Relaxed structures: Pnnm PtGe2(101) on F-43m AlSb(110)

2 cells of PtGe2(101) on 3 of AlSb(110), with [010] along [001]; the film is strained by +1.1% and −0.8% in the plane and +0.0% along its normal. The learned potential PET-MAD placed the film on the substrate, for up to three pairs of terminations. DFT then relaxed up to 6 Å on each side of the interface, with the rest of the substrate held and the rest of the film rigid, and the same atoms of each slab alone.

The interface (33 Al, 40 Ge, 20 Pt and 33 Sb atoms), relaxed in r2SCAN+rVV10:
126
Lattice="0 6.1652 0 -13.0783 0 0 0 0 50.4" pbc="T T F"
Sb -10.903 1.735 7.69
Sb -6.543 1.735 7.69
Sb -2.184 1.735 7.69
Al -8.726 0.486 8.5
Al -4.366 0.486 8.5
Al -0.007 0.486 8.5
Al -10.896 3.056 10.017
Al -6.537 3.056 10.017
Al -2.177 3.056 10.017
Sb -13.076 4.606 10.156
Sb -8.717 4.606 10.156
Sb -4.357 4.606 10.156
Al -8.72 0.02 12.316
Al -4.36 0.02 12.316
Al -0.001 0.02 12.316
Sb -10.897 1.57 12.27
Sb -6.538 1.57 12.27
Sb -2.178 1.57 12.27
Al -10.899 3.083 14.473
Al -6.539 3.083 14.473
Al -2.18 3.083 14.473
Sb -8.719 4.624 14.473
Sb -4.359 4.624 14.473
Sb 0 4.624 14.473
Al -8.719 0 16.652
Al -4.359 0 16.652
Al 0 0 16.652
Sb -10.899 1.541 16.652
Sb -6.539 1.541 16.652
Sb -2.18 1.541 16.652
Al -10.899 3.083 18.832
Al -6.539 3.083 18.832
Al -2.18 3.083 18.832
Sb -8.719 4.624 18.832
Sb -4.359 4.624 18.832
Sb 0 4.624 18.832
Al -8.719 0 21.012
Al -4.359 0 21.012
Al 0 0 21.012
Sb -10.899 1.541 21.012
Sb -6.539 1.541 21.012
Sb -2.18 1.541 21.012
Al -10.899 3.083 23.192
Al -6.539 3.083 23.192
Al -2.18 3.083 23.192
Sb -8.719 4.624 23.192
Sb -4.359 4.624 23.192
Sb 0 4.624 23.192
Sb -10.921 1.496 25.28
Sb -6.502 1.514 25.349
Al -8.682 0.017 25.365
Al -0.033 0 25.395
Sb -2.18 1.562 25.387
Al -4.348 6.121 25.412
Al -10.973 3.275 27.228
Sb -8.668 4.513 27.44
Al -2.069 3.214 27.502
Al -6.553 2.907 27.609
Sb -4.387 4.516 27.578
Sb -13.062 4.858 27.743
Sb -10.628 1.625 29.196
Sb -2.19 1.519 29.553
Sb -6.682 1.113 29.655
Al -9.054 5.77 29.734
Al -4.294 5.952 29.822
Al -12.586 0.141 30.198
Ge -9.752 2.815 31.419
Ge -3.26 2.771 31.644
Ge -12.931 4.117 31.692
Pt -10.594 5.139 31.711
Pt -0.791 1.781 31.901
Ge -6.477 4.316 31.862
Pt -7.389 2.047 32.09
Pt -4.116 5.046 32.071
Ge -5.018 1.187 32.43
Ge -11.427 1.285 32.447
Ge -1.739 5.667 32.381
Ge -8.329 5.908 32.447
Ge -1.966 2.656 34.102
Ge -11.751 4.267 34.122
Ge -8.504 2.71 34.203
Ge -5.197 4.232 34.297
Pt -12.676 1.928 34.583
Pt -6.073 1.909 34.647
Pt -9.376 5.007 34.64
Pt -2.818 4.986 34.645
Ge -0.432 5.774 35.034
Ge -10.264 1.138 35.06
Ge -3.686 1.132 35.069
Ge -6.992 5.78 35.051
Ge -7.149 2.69 36.788
Ge -0.609 2.69 36.788
Ge -10.386 4.206 36.815
Ge -3.846 4.206 36.815
Pt -11.275 1.904 37.238
Pt -4.736 1.904 37.238
Pt -8.006 4.99 37.238
Pt -1.466 4.99 37.238
Ge -8.865 1.121 37.683
Ge -2.326 1.121 37.683
Ge -12.168 5.773 37.658
Ge -5.629 5.773 37.658
Ge -12.251 2.703 39.462
Ge -5.712 2.703 39.462
Ge -8.977 4.188 39.474
Ge -2.438 4.188 39.474
Pt -9.904 1.914 39.856
Pt -3.365 1.914 39.856
Pt -6.632 4.979 39.856
Pt -0.092 4.979 39.856
Ge -7.499 1.12 40.195
Ge -0.96 1.12 40.195
Ge -10.774 5.771 40.188
Ge -4.235 5.771 40.188
Ge -10.706 2.724 42.245
Ge -4.167 2.724 42.245
Ge -7.431 4.154 42.248
Ge -0.892 4.154 42.248
Pt -8.361 1.848 42.375
Pt -1.822 1.848 42.375
Pt -11.63 5.03 42.372
Pt -5.091 5.03 42.372
Ge -12.608 1.096 42.722
Ge -6.069 1.096 42.722
Ge -9.338 5.784 42.719
Ge -2.799 5.784 42.719

The strained slab of Pnnm PtGe2(101) alone (40 Ge and 20 Pt atoms), relaxed in r2SCAN+rVV10:
60
Lattice="0 6.1652 0 -13.0783 0 0 0 0 24" pbc="T T F"
Ge -9.814 2.734 6.505
Ge -3.275 2.734 6.505
Ge -6.543 4.211 6.509
Ge -0.004 4.211 6.509
Pt -7.513 1.981 6.87
Pt -0.973 1.981 6.87
Pt -10.782 4.965 6.867
Pt -4.242 4.965 6.868
Ge -11.702 1.113 6.999
Ge -5.163 1.113 6.999
Ge -8.432 5.831 6.995
Ge -1.893 5.831 6.996
Ge -8.439 2.698 9.03
Ge -1.899 2.698 9.031
Ge -11.699 4.248 9.036
Ge -5.16 4.248 9.036
Pt -12.572 1.93 9.397
Pt -6.033 1.93 9.397
Pt -9.305 5.019 9.397
Pt -2.765 5.02 9.398
Ge -10.222 1.14 9.78
Ge -3.683 1.14 9.78
Ge -6.953 5.807 9.764
Ge -0.414 5.807 9.764
Ge -7.083 2.721 11.551
Ge -0.544 2.721 11.551
Ge -10.321 4.236 11.578
Ge -3.781 4.236 11.578
Pt -11.21 1.935 12.002
Pt -4.671 1.935 12.002
Pt -7.941 5.021 12.002
Pt -1.401 5.021 12.002
Ge -8.8 1.151 12.446
Ge -2.261 1.151 12.446
Ge -12.103 5.803 12.422
Ge -5.564 5.803 12.422
Ge -12.186 2.733 14.226
Ge -5.646 2.733 14.226
Ge -8.912 4.218 14.237
Ge -2.373 4.218 14.237
Pt -9.839 1.944 14.62
Pt -3.3 1.944 14.62
Pt -6.566 5.009 14.62
Pt -0.027 5.009 14.62
Ge -7.434 1.151 14.958
Ge -0.895 1.151 14.958
Ge -10.709 5.802 14.952
Ge -4.17 5.802 14.952
Ge -10.64 2.754 17.008
Ge -4.101 2.754 17.008
Ge -7.366 4.184 17.012
Ge -0.827 4.184 17.012
Pt -8.296 1.879 17.139
Pt -1.757 1.879 17.139
Pt -11.565 5.061 17.135
Pt -5.026 5.061 17.135
Ge -12.543 1.127 17.485
Ge -6.004 1.127 17.485
Ge -9.273 5.814 17.483
Ge -2.734 5.814 17.483
